Relaxed point defects in Ag2GaAlTe4 (I-4)

Each is one defect in a periodic cell, named by the atoms that it adds and removes. Nearby atoms may have rearranged, and its site needn't be the most stable one. Unless it was free, the lattice is the bulk crystal's, which may come from another functional.

One interstitial Ag atom (Ag25Al12Ga12Te48, charge +1), relaxed in r2SCAN+rVV10:
97
Lattice="-9.5091 -9.5091 -6.0115 9.5091 -9.5091 -6.0115 6.3394 -6.3394 12.023" pbc="T T T"
Te 1.701 -17.428 -10.527
Ag -0.023 -15.871 -9.038
Te 1.536 -14.102 -7.583
Te 1.584 -20.495 -7.527
Te -4.761 -14.149 -7.524
Ga 6.36 -12.652 -6.053
Ag 3.081 -15.697 -6.043
Ga -0.024 -12.661 -6.014
Ag -3.182 -9.507 -6.005
Te 4.9 -20.652 -4.551
Te 1.427 -17.444 -4.515
Ag 4.604 -17.419 -4.52
Te -1.469 -14.273 -4.52
Te 4.909 -14.232 -4.48
Te -4.888 -11.095 -4.506
Te 1.467 -11.092 -4.526
Te 7.798 -11.094 -4.504
Te -1.475 -7.926 -4.504
Te 4.867 -7.929 -4.503
Ag 3.106 -19.153 -2.978
Al -0.019 -15.838 -2.995
Al 6.399 -15.81 -2.957
Ag -3.188 -12.697 -3.026
Ag 3.153 -12.655 -3.001
Ag 9.52 -12.678 -3.034
Al -6.369 -9.521 -3.026
Al 0.02 -9.496 -3.031
Al 6.329 -9.512 -3.011
Ag -3.158 -6.316 -3.013
Ag 3.164 -6.346 -3.008
Te -1.527 -11.029 -1.556
Te 4.753 -23.667 -1.507
Te -1.593 -17.317 -1.515
Te 4.772 -17.311 -1.49
Te 1.585 -14.385 -1.523
Te 7.962 -14.353 -1.477
Te 4.754 -10.974 -1.509
Te -4.741 -8.057 -1.524
Te 1.579 -8.045 -1.506
Te 7.909 -8.049 -1.514
Te -1.574 -4.63 -1.509
Ga -3.096 -9.583 -0.073
Ag 6.362 -19.052 0.011
Ga 9.534 -15.857 0.006
Ga 3.126 -15.843 0.015
Ag 0.021 -12.703 0.028
Ag 6.323 -12.673 0.013
Ga 3.165 -9.512 -0.007
Ga 9.483 -9.538 -0.037
Ag 0.008 -6.331 -0.002
Ag 6.321 -6.347 -0.001
Ga 3.165 -3.172 -0.015
Ag 0 -0.008 0.003
Te 4.624 -20.602 1.504
Te 1.689 -17.445 1.508
Te 8.04 -17.424 1.494
Te -1.71 -14.278 1.503
Te 4.62 -14.274 1.498
Te 10.974 -14.271 1.522
Te 1.709 -11.095 1.506
Te 8.039 -11.093 1.508
Te -1.693 -7.937 1.506
Te 4.628 -7.937 1.501
Te 1.714 -4.759 1.502
Al 3.161 -19.023 3.009
Al 9.518 -19.002 2.979
Ag -0.003 -15.853 3.008
Ag 12.689 -15.86 2.998
Ag 6.329 -15.849 2.998
Al -3.155 -12.709 3.025
Al 3.166 -12.683 3.004
Al 9.49 -12.694 2.998
Ag 0.015 -9.524 3.019
Ag 6.328 -9.516 3.003
Al 3.171 -6.35 2.996
Te 4.737 -17.546 4.499
Te 11.084 -17.546 4.493
Te 1.585 -14.148 4.499
Te 7.908 -14.145 4.501
Te 11.053 -11.253 4.549
Te -1.579 -11.229 4.497
Te 4.744 -11.217 4.497
Te 1.591 -7.808 4.503
Te 4.755 -4.892 4.494
Ag 9.506 -15.838 6
Ga 0.01 -12.685 6.003
Ga 6.322 -12.677 6.003
Ga 12.69 -12.702 6.025
Ag 3.166 -9.516 6.016
Ag 9.478 -9.506 6.025
Ga 6.332 -6.352 6.008
Ag 3.145 -3.211 5.986
Te 1.461 -11.098 7.515
Te 7.791 -11.111 7.519
Te 4.876 -7.935 7.514
Al 6.347 -9.509 9.009
Te 7.92 -8.045 10.512

One Ag vacancy (Ag23Al12Ga12Te48, charge -1), relaxed in r2SCAN+rVV10:
95
Lattice="-9.5091 -9.5091 -6.0115 9.5091 -9.5091 -6.0115 6.3394 -6.3394 12.023" pbc="T T T"
Ag 0.07 -18.931 -11.913
Te 1.617 -17.272 -10.34
Te -1.431 -17.476 -7.697
Te 1.426 -14.225 -7.699
Te 1.601 -20.488 -7.513
Te -4.735 -14.129 -7.507
Ag -3.078 -15.925 -6.112
Ag 3.074 -15.773 -6.114
Ga 0.039 -12.716 -6.084
Ga -6.333 -12.678 -6.019
Ga 6.329 -12.667 -5.999
Ag -3.172 -9.509 -6.004
Ag 3.171 -9.505 -6.005
Te 4.87 -20.605 -4.503
Te 1.462 -17.43 -4.534
Te -1.467 -14.26 -4.54
Te 4.85 -14.289 -4.536
Te -4.89 -11.085 -4.497
Te 1.457 -11.114 -4.528
Te 7.791 -11.084 -4.509
Te -1.467 -7.913 -4.498
Te 4.872 -7.928 -4.51
Al -6.389 -9.474 -3.05
Ag 3.158 -19.002 -3.017
Al 6.309 -15.863 -3.012
Al -0.004 -15.845 -3.042
Ag -3.162 -12.683 -3.027
Ag 3.177 -12.678 -3.017
Ag 9.505 -12.673 -3.01
Al 0.002 -9.523 -3.027
Al 6.377 -9.461 -2.975
Ag -3.184 -6.336 -2.989
Ag 3.183 -6.334 -2.995
Te 4.761 -23.642 -1.469
Te -1.583 -17.302 -1.515
Te 4.761 -17.337 -1.477
Te 1.574 -14.386 -1.521
Te 7.906 -14.389 -1.528
Te -1.588 -10.968 -1.515
Te 4.769 -10.96 -1.52
Te -4.782 -8.056 -1.503
Te 1.576 -8.055 -1.516
Te -1.586 -4.622 -1.496
Ga 9.47 -9.471 -0.067
Ga 3.158 -15.854 -0.009
Ga 9.493 -15.854 -0.008
Ga -3.173 -15.84 -0.007
Ag -0.004 -12.675 0.003
Ag 6.337 -12.681 0.003
Ga -3.188 -9.505 -0.011
Ga 3.173 -9.512 -0.008
Ag -0.009 -6.349 0.009
Ga 3.207 -22.138 0.064
Ag 6.262 -19.103 0.101
Te 1.704 -17.436 1.516
Te 8.051 -17.448 1.495
Te -1.716 -14.256 1.513
Te 4.619 -14.264 1.511
Te 10.963 -14.271 1.508
Te 1.698 -11.081 1.516
Te 8.055 -11.078 1.489
Te -1.719 -7.937 1.514
Te 4.655 -7.911 1.466
Te 1.709 -4.756 1.504
Te 4.714 -20.753 1.684
Al 9.468 -19.058 3.045
Al 3.208 -19.049 2.963
Ag -0.01 -15.846 3.02
Ag 6.351 -15.849 3.002
Ag 12.679 -15.828 3.041
Al -3.181 -12.674 3.027
Al 3.151 -12.68 3.015
Al 9.517 -12.661 3.002
Ag -0.023 -9.519 3.033
Ag 6.338 -9.504 2.995
Al 3.18 -6.348 2.987
Te 11.076 -17.565 4.501
Te 4.741 -17.547 4.503
Te 1.567 -14.131 4.529
Te 7.929 -14.127 4.505
Te -1.601 -11.22 4.534
Te 4.748 -11.211 4.499
Te 11.11 -11.216 4.513
Te 1.593 -7.801 4.5
Te 4.753 -4.877 4.489
Ga 6.341 -12.667 6.016
Ag 3.17 -9.504 6.025
Ag 9.507 -9.51 6.01
Ag 3.168 -3.18 6.012
Ga -0.045 -12.714 6.078
Te 1.461 -11.079 7.519
Te 7.801 -11.08 7.54
Te 4.871 -7.904 7.528
Al 6.335 -9.485 9.036
Te 7.903 -8.022 10.554
